Relaxed structures from a DFT study of the reaction C5H15N2OSi* + H* → C5H16N2OSi at a full inhibitor layer of tris(dimethylamino)(methyl)silane (bound by SiMe(NMe2)3 + H* → SiC5H15N2* + C2H7N; 0.7 per nm²) on methylated amorphous SiO2 (a model of SiOCH), with 2.8 Si-CH3 and 1.4 OH per nm²

They can include metastable forms and reference structures, such as a clean host or a free molecule. Learned potentials proposed many of the starting structures, and made any amorphous part.

A slab (C9H34N2O56Si30), relaxed in r2SCAN+rVV10 with the first 34 atoms held:
131
Lattice="12.0481 0 0 -0.1842 12.0409 0 0 0 30" pbc="T T F"
H 6.495 8.504 6
H 1.397 2.37 6.221
H 5.891 4.253 6.189
H 11.44 11.547 6.235
O 0.269 11.591 6.618
O 0.771 2.226 6.933
O 8.161 3.645 7.092
H 10.633 4.226 7.212
Si 6.606 3.958 7.436
Si 6.571 8.685 7.449
Si 0.771 0.764 7.654
O 7.192 10.182 7.744
H 2.94 4.14 7.884
Si 9.444 3.98 8.027
O 5.941 2.668 8.148
O 7.549 7.546 8.092
O 5.076 8.57 8.086
O 2.237 0.405 8.21
O 6.488 5.182 8.481
O 9.145 0.083 8.704
O 11.695 0.874 8.784
O 9.067 5.368 8.81
O 3.884 10.753 8.875
O 9.703 2.679 8.951
Si 7.654 6.183 8.968
Si 7.948 10.878 9.001
Si 3.326 0.06 9.346
Si 10.2 1.178 9.301
Si 4.285 9.267 9.312
O 8.806 9.659 9.647
O 2.968 8.441 9.835
O 6.863 11.426 10.101
O 5.329 9.28 10.562
O 2.308 11.819 10.685
Si 3.013 4.303 9.331
O 3.002 5.897 9.474
O 4.472 1.165 9.662
Si 5.365 2.516 9.67
O 4.383 3.748 9.988
O 1.8 3.607 10.153
O 7.304 6.468 10.515
Si 2.845 7.027 10.588
O 6.534 2.627 10.812
O 10.326 1.089 10.904
Si 9.211 9.481 11.21
O 1.409 6.796 11.313
O 11.729 3.264 11.546
O 10.691 10.029 11.466
O 4.136 7.032 11.584
Si 1.3 3.322 11.669
O 9.02 7.969 11.719
Si 7.101 11.465 11.712
Si 10.467 2.336 11.927
O 9.04 3.157 11.866
Si 4.965 8.404 11.918
Si 7.58 2.413 12.037
Si 7.672 7.096 11.95
Si 2.014 0.3 12.134
O 7.933 0.846 12.067
O 8.189 10.355 12.093
O 1.976 1.935 12.205
O 0.323 11.842 12.339
O 6.407 7.972 12.518
O 1.687 4.575 12.655
O 5.872 11.247 12.737
Si 1.16 6.123 12.778
Si 11.437 10.613 12.774
O 3.96 9.25 12.856
O 7.992 5.962 13.031
O 0.286 9.364 13.269
O 2.76 11.634 13.26
O 10.758 1.824 13.417
O 11.706 6.116 13.4
O 7.079 2.755 13.542
H 9.236 3.898 13.78
O 1.93 7.18 13.764
O 10.391 11.242 13.858
Si 3.358 10.286 13.953
Si 1.133 8.498 14.347
Si 5.986 11.221 14.399
Si 10.333 0.696 14.499
Si 8.491 5.792 14.574
O 9.166 4.303 14.654
H 7.1 9.1 14.703
H 8.304 10.38 14.713
H 2.805 2.29 14.799
O 6.236 0.705 14.918
O 8.788 1.019 14.858
Si 7.38 1.854 14.908
O 9.688 6.85 14.933
O 2.261 9.521 14.883
O 4.556 10.68 14.939
Si 11.279 6.522 14.96
C 7.303 10.117 15.041
H 1.131 2.775 15.104
H 6.228 5.459 15.443
O 0.043 7.9 15.381
C 2.06 2.459 15.584
C 7.088 6.067 15.727
H 6.786 7.115 15.686
O 11.227 0.838 15.802
H 11.349 4.256 15.963
H 3.846 0.637 16.137
H 7.273 10.128 16.134
H 2.418 3.293 16.21
H 0.803 5.16 16.232
C 11.763 5.239 16.181
N 1.852 1.244 16.348
C 7.172 2.772 16.482
H 6.22 3.305 16.492
H 7.977 3.471 16.687
H 7.351 5.839 16.761
C 3.086 0.732 16.915
Si 0.307 0.893 16.988
H 0.529 10.487 17.149
H 11.417 5.544 17.173
H 7.138 2.03 17.284
H 2.748 11.786 17.352
H 9.785 1.884 17.598
H 3.496 1.395 17.695
C 0.148 11.269 17.81
N 11.818 2.184 17.986
H 11.177 10.996 18.093
C 10.427 2.4 18.313
H 10.179 3.47 18.271
H 1.711 2.68 18.59
H 0.751 11.267 18.721
C 0.677 2.852 18.892
H 0.502 3.936 18.887
H 10.174 2.046 19.324
H 0.564 2.507 19.931

A slab (C4H18O55Si29), relaxed in r2SCAN+rVV10 with the first 34 atoms held:
106
Lattice="12.0481 0 0 -0.1842 12.0409 0 0 0 30" pbc="T T F"
H 6.495 8.504 6
H 1.397 2.37 6.221
H 5.891 4.253 6.189
H 11.44 11.547 6.235
O 0.269 11.591 6.618
O 0.771 2.226 6.933
O 8.161 3.645 7.092
H 10.633 4.226 7.212
Si 6.606 3.958 7.436
Si 6.571 8.685 7.449
Si 0.771 0.764 7.654
O 7.192 10.182 7.744
H 2.94 4.14 7.884
Si 9.444 3.98 8.027
O 5.941 2.668 8.148
O 7.549 7.546 8.092
O 5.076 8.57 8.086
O 2.237 0.405 8.21
O 6.488 5.182 8.481
O 9.145 0.083 8.704
O 11.695 0.874 8.784
O 9.067 5.368 8.81
O 3.884 10.753 8.875
O 9.703 2.679 8.951
Si 7.654 6.183 8.968
Si 7.948 10.878 9.001
Si 3.326 0.06 9.346
Si 10.2 1.178 9.301
Si 4.285 9.267 9.312
O 8.806 9.659 9.647
O 2.968 8.441 9.835
O 6.863 11.426 10.101
O 5.329 9.28 10.562
O 2.308 11.819 10.685
Si 3.103 4.291 9.337
O 3.169 5.885 9.47
O 4.467 1.143 9.63
Si 5.39 2.45 9.651
O 4.458 3.705 10.025
O 1.869 3.614 10.144
O 7.303 6.438 10.517
Si 2.873 7.014 10.559
O 6.623 2.304 10.705
O 10.342 1.16 10.891
O 1.387 6.727 11.146
Si 9.132 9.421 11.224
O 11.737 3.378 11.48
O 10.6 10 11.497
O 8.967 3.24 11.633
Si 1.317 3.353 11.645
O 4.089 7.076 11.638
Si 7.079 11.491 11.73
Si 10.428 2.52 11.792
O 8.978 7.918 11.753
Si 7.579 2.469 11.99
Si 7.657 6.987 11.998
Si 4.979 8.415 11.951
Si 1.909 0.288 12.102
O 8.07 10.294 12.092
O 1.886 1.926 12.19
O 8.195 0.822 12.311
O 0.192 11.867 12.274
O 6.403 7.905 12.527
O 1.708 4.608 12.618
Si 1.102 6.141 12.637
O 5.815 11.556 12.696
Si 11.275 10.696 12.786
O 4.077 9.32 12.938
O 7.974 5.812 13.023
O 11.632 6.076 13.189
O 2.568 11.559 13.231
O 10.509 1.937 13.29
O 6.83 2.853 13.312
O 0.034 9.531 13.534
O 1.794 7.291 13.565
Si 9.468 0.777 13.69
O 10.076 11.412 13.683
Si 3.305 10.314 13.977
Si 0.996 8.495 14.352
Si 5.835 11.643 14.416
Si 8.295 5.428 14.611
H 6.785 9.436 14.739
O 6.152 1.116 14.846
O 8.442 3.842 14.813
Si 11.294 6.236 14.818
H 8.118 10.578 14.784
O 8.61 1.27 14.91
Si 7.329 2.439 14.93
O 2.219 9.453 14.851
O 4.407 11.005 14.908
O 9.693 6.235 14.965
C 7.078 10.438 15.063
H 5.981 5.825 15.344
O -0.048 7.673 15.297
H 11.643 3.9 15.412
H 6.958 7.288 15.475
C 6.964 6.207 15.627
H 1.089 4.825 15.656
C 0.003 4.852 15.76
H 7.022 10.468 16.154
H 5.71 3.47 16.451
C 6.661 2.947 16.593
H 7.104 6.019 16.692
H 11.82 4.945 16.823
H 7.331 3.605 17.141
H 6.435 2.062 17.187
